Relaxed structures from a DFT study of N2H4 adsorbed on W(110)

They can include metastable forms and reference structures, such as a clean host or a free molecule. Learned potentials proposed many of the starting structures, and made any amorphous part.

A slab (H4N2W64), relaxed in rev-vdW-DF2 with the first 32 atoms held:
70
Lattice="10.9878 0 0 -3.6626 10.3594 0 0 0 22.5" pbc="T T F"
W 0 0 6
W 2.747 0 6
W 5.494 0 6
W 8.241 0 6
W -0.916 2.59 6
W 1.831 2.59 6
W 4.578 2.59 6
W 7.325 2.59 6
W -1.831 5.18 6
W 0.916 5.18 6
W 3.663 5.18 6
W 6.41 5.18 6
W -2.747 7.769 6
W 0 7.769 6
W 2.747 7.769 6
W 5.494 7.769 6
W 0.916 1.295 8.243
W 3.663 1.295 8.243
W 6.41 1.295 8.243
W 9.156 1.295 8.243
W 0 3.885 8.243
W 2.747 3.885 8.243
W 5.494 3.885 8.243
W 8.241 3.885 8.243
W -0.916 6.475 8.243
W 1.831 6.475 8.243
W 4.578 6.475 8.243
W 7.325 6.475 8.243
W -1.831 9.064 8.243
W 0.916 9.064 8.243
W 3.663 9.064 8.243
W 6.41 9.064 8.243
W 0 -0.001 10.491
W 5.492 0.003 10.487
W 8.241 0 10.491
W 1.83 2.579 10.481
W 4.565 2.597 10.493
W 7.322 2.589 10.487
W 10.069 2.587 10.485
W 0.927 5.175 10.496
W 3.652 5.184 10.496
W 6.411 5.18 10.482
W 9.155 5.18 10.482
W -2.744 7.77 10.487
W 0.013 7.762 10.493
W 2.748 7.78 10.481
W 5.497 7.772 10.485
W -0.914 10.356 10.487
W -0.032 3.857 12.627
W 4.611 6.502 12.627
W 0.909 1.284 12.658
W 3.657 1.298 12.66
W 6.405 1.298 12.659
W 9.154 1.292 12.665
W 2.757 3.866 12.727
W 5.511 3.905 12.651
W 8.235 3.886 12.662
W -0.932 6.454 12.651
W 1.821 6.493 12.727
W 7.331 6.473 12.662
W -1.826 9.061 12.659
W 0.921 9.061 12.66
W 3.67 9.076 12.658
W 6.412 9.067 12.665
N 2.607 4.514 14.912
N 1.971 5.844 14.914
H 3.593 4.646 15.18
H 0.985 5.713 15.182
H 2.144 3.89 15.588
H 2.434 6.468 15.589

A slab (H4N2W64), relaxed in rev-vdW-DF2 with the first 32 atoms held:
70
Lattice="10.9878 0 0 -3.6626 10.3594 0 0 0 22.5" pbc="T T F"
W 0 0 6
W 2.747 0 6
W 5.494 0 6
W 8.241 0 6
W -0.916 2.59 6
W 1.831 2.59 6
W 4.578 2.59 6
W 7.325 2.59 6
W -1.831 5.18 6
W 0.916 5.18 6
W 3.663 5.18 6
W 6.41 5.18 6
W -2.747 7.769 6
W 0 7.769 6
W 2.747 7.769 6
W 5.494 7.769 6
W 0.916 1.295 8.243
W 3.663 1.295 8.243
W 6.41 1.295 8.243
W 9.156 1.295 8.243
W 0 3.885 8.243
W 2.747 3.885 8.243
W 5.494 3.885 8.243
W 8.241 3.885 8.243
W -0.916 6.475 8.243
W 1.831 6.475 8.243
W 4.578 6.475 8.243
W 7.325 6.475 8.243
W -1.831 9.064 8.243
W 0.916 9.064 8.243
W 3.663 9.064 8.243
W 6.41 9.064 8.243
W 2.749 0.005 10.484
W 5.494 0 10.491
W 10.986 0.001 10.481
W -0.914 2.589 10.481
W 1.831 2.593 10.487
W 4.578 2.59 10.491
W 7.323 2.585 10.484
W 0.905 5.188 10.493
W 3.66 5.18 10.487
W 6.401 5.178 10.485
W 9.15 5.188 10.495
W -2.74 7.761 10.495
W 0.009 7.772 10.486
W 2.75 7.769 10.487
W 5.505 7.761 10.493
W 4.579 10.356 10.487
W 8.226 3.835 12.618
W -1.816 9.114 12.618
W 0.91 1.306 12.659
W 3.667 1.301 12.667
W 6.406 1.289 12.667
W 9.162 1.284 12.659
W -0.017 3.872 12.659
W 2.741 3.89 12.659
W 5.488 3.871 12.659
W -0.886 6.455 12.729
W 1.827 6.48 12.661
W 4.582 6.469 12.661
W 7.295 6.495 12.728
W 0.922 9.078 12.659
W 3.669 9.06 12.659
W 6.427 9.078 12.659
N 7.98 6.314 14.903
N -1.573 6.638 14.904
H 7.888 5.322 15.167
H -1.48 7.63 15.165
H -1.068 6.061 15.593
H 7.475 6.893 15.591

A slab (H4N2W64), relaxed in rev-vdW-DF2 with the first 32 atoms held:
70
Lattice="10.9878 0 0 -3.6626 10.3594 0 0 0 22.5" pbc="T T F"
W 0 0 6
W 2.747 0 6
W 5.494 0 6
W 8.241 0 6
W -0.916 2.59 6
W 1.831 2.59 6
W 4.578 2.59 6
W 7.325 2.59 6
W -1.831 5.18 6
W 0.916 5.18 6
W 3.663 5.18 6
W 6.41 5.18 6
W -2.747 7.769 6
W 0 7.769 6
W 2.747 7.769 6
W 5.494 7.769 6
W 0.916 1.295 8.243
W 3.663 1.295 8.243
W 6.41 1.295 8.243
W 9.156 1.295 8.243
W 0 3.885 8.243
W 2.747 3.885 8.243
W 5.494 3.885 8.243
W 8.241 3.885 8.243
W -0.916 6.475 8.243
W 1.831 6.475 8.243
W 4.578 6.475 8.243
W 7.325 6.475 8.243
W -1.831 9.064 8.243
W 0.916 9.064 8.243
W 3.663 9.064 8.243
W 6.41 9.064 8.243
W 0.002 0 10.487
W 5.496 0.003 10.486
W 8.244 0.001 10.486
W -0.915 2.589 10.49
W 1.831 2.588 10.485
W 4.579 2.594 10.486
W 7.325 2.59 10.489
W -1.832 5.179 10.488
W 0.915 5.176 10.486
W 3.663 5.182 10.486
W 6.409 5.181 10.491
W -0.001 7.769 10.485
W 2.733 7.779 10.495
W 5.492 7.769 10.487
W 8.237 7.768 10.487
W -0.902 10.35 10.494
W 3.67 1.314 12.639
W -0.924 6.459 12.644
W 1.824 6.46 12.643
W -1.844 9.056 12.646
W 3.671 9.075 12.647
W 0.922 1.294 12.66
W 6.416 1.307 12.651
W 9.16 1.294 12.659
W 0.002 3.881 12.659
W 2.746 3.886 12.657
W 5.493 3.889 12.659
W 8.241 3.885 12.663
W 4.573 6.479 12.659
W 7.323 6.474 12.661
W 6.409 9.065 12.658
W 0.92 9.067 12.778
N 0.86 9.095 15.041
H -0.892 8.2 15.403
H 1.418 8.31 15.398
H -0.968 9.828 15.388
H 1.338 9.941 15.374
N -0.415 9.041 15.768

A slab (H4N2W64), relaxed in rev-vdW-DF2 with the first 32 atoms held:
70
Lattice="10.9878 0 0 -3.6626 10.3594 0 0 0 22.5" pbc="T T F"
W 0 0 6
W 2.747 0 6
W 5.494 0 6
W 8.241 0 6
W -0.916 2.59 6
W 1.831 2.59 6
W 4.578 2.59 6
W 7.325 2.59 6
W -1.831 5.18 6
W 0.916 5.18 6
W 3.663 5.18 6
W 6.41 5.18 6
W -2.747 7.769 6
W 0 7.769 6
W 2.747 7.769 6
W 5.494 7.769 6
W 0.916 1.295 8.243
W 3.663 1.295 8.243
W 6.41 1.295 8.243
W 9.156 1.295 8.243
W 0 3.885 8.243
W 2.747 3.885 8.243
W 5.494 3.885 8.243
W 8.241 3.885 8.243
W -0.916 6.475 8.243
W 1.831 6.475 8.243
W 4.578 6.475 8.243
W 7.325 6.475 8.243
W -1.831 9.064 8.243
W 0.916 9.064 8.243
W 3.663 9.064 8.243
W 6.41 9.064 8.243
W 0.005 0.004 10.484
W 2.748 0.001 10.491
W 5.49 0.003 10.481
W 8.253 0.001 10.488
W -0.915 2.591 10.491
W 1.831 2.59 10.492
W 4.578 2.589 10.491
W 7.325 2.59 10.484
W -1.827 5.176 10.481
W 0.914 5.179 10.491
W 3.658 5.176 10.484
W 6.397 5.179 10.488
W -2.75 7.782 10.488
W 0 7.769 10.484
W 2.75 7.757 10.488
W 5.494 7.769 10.492
W 7.377 6.446 12.61
W 3.611 9.093 12.61
W 0.911 1.29 12.662
W 3.659 1.296 12.657
W 6.407 1.3 12.665
W 9.151 1.288 12.653
W 0.003 3.884 12.657
W 2.752 3.89 12.662
W 5.5 3.891 12.653
W 8.244 3.88 12.665
W -0.903 6.472 12.664
W 1.838 6.482 12.658
W 4.597 6.522 12.748
W 6.391 9.017 12.748
W -1.838 9.057 12.658
W 0.903 9.067 12.664
N 5.176 7.1 14.929
N 5.812 8.439 14.929
H 5.906 6.42 15.195
H 5.082 9.118 15.195
H 4.43 7.071 15.643
H 6.558 8.468 15.643
